Relaxed point defects in HfO2 (Pca21)

Each is one defect in a periodic cell, named by the atoms that it adds and removes. Nearby atoms may have rearranged, and its site needn't be the most stable one. Unless it was free, the lattice is the bulk crystal's, which may come from another functional.

One interstitial Mn atom (Hf24MnO48, net moment 3 μB), relaxed in r2SCAN with the lattice free:
73
Lattice="-10.5423 -5.0605 -0.0119 -5.2818 -10.1108 -5.0888 -5.2707 -10.1094 5.075" pbc="T T T"
O -6.495 -9.964 -3.858
O -14.395 -15.327 -3.841
O -11.762 -14.991 -3.838
O -9.166 -10.357 -3.831
O -4.41 -7.747 -3.465
O -9.836 -13.014 -3.254
O -12.44 -12.318 -3.277
O -7.197 -12.336 -3.3
Hf -10.717 -16.344 -2.565
Hf -10.729 -11.313 -2.558
Hf -15.993 -16.423 -2.545
Hf -13.338 -14.011 -2.539
Hf -8.079 -14.01 -2.546
Hf -8.219 -8.955 -2.527
Mn -5.715 -8.625 -2.393
O -17.251 -20.065 -1.282
O -14.555 -15.458 -1.265
O -9.334 -15.373 -1.276
O -11.944 -14.992 -1.299
O -9.37 -10.322 -1.261
O -6.723 -9.982 -1.296
O -11.971 -9.937 -1.279
O -4.037 -5.237 -1.26
O -19.141 -23.107 -0.805
O -16.542 -17.405 -0.76
O -11.262 -17.378 -0.781
O -11.256 -7.268 -0.765
O -13.884 -18.086 -0.737
O -13.848 -13.009 -0.728
O -8.616 -12.987 -0.744
O -11.247 -12.299 -0.734
O -8.642 -7.937 -0.736
O -5.971 -7.226 -0.706
O -3.342 -2.872 -0.719
Hf -10.339 -19.057 -0.093
Hf -18.296 -21.432 -0.003
Hf -15.658 -19.084 -0.035
Hf -12.992 -16.391 -0.029
Hf -10.359 -13.977 -0.03
Hf -13 -11.306 -0.01
Hf -7.747 -11.306 -0.006
Hf -10.392 -8.95 0.001
Hf -7.72 -6.251 -0.013
Hf -5.086 -3.865 0.015
Hf -2.455 -1.186 -0.005
Hf -5.049 -8.97 0.056
O -11.767 -14.954 1.221
O -17.036 -20.041 1.256
O -14.369 -15.383 1.262
O -9.098 -15.294 1.255
O -9.118 -10.313 1.257
O -11.751 -9.94 1.266
O -6.488 -9.94 1.259
O -3.839 -5.256 1.27
O -15.137 -18.031 1.747
O -12.431 -17.373 1.805
O -9.835 -12.985 1.812
O -12.453 -12.298 1.799
O -7.206 -12.291 1.801
O -9.811 -7.953 1.791
O -4.534 -7.923 1.829
O -7.197 -7.249 1.799
Hf -15.987 -16.359 2.515
Hf -10.695 -16.198 2.52
Hf -13.329 -13.986 2.502
Hf -8.058 -13.972 2.54
Hf -10.707 -11.308 2.535
Hf -8.065 -8.947 2.526
O -14.575 -15.385 3.774
O -11.945 -14.953 3.787
O -9.315 -10.32 3.788
O -6.673 -9.938 3.782
O -11.238 -12.294 4.364
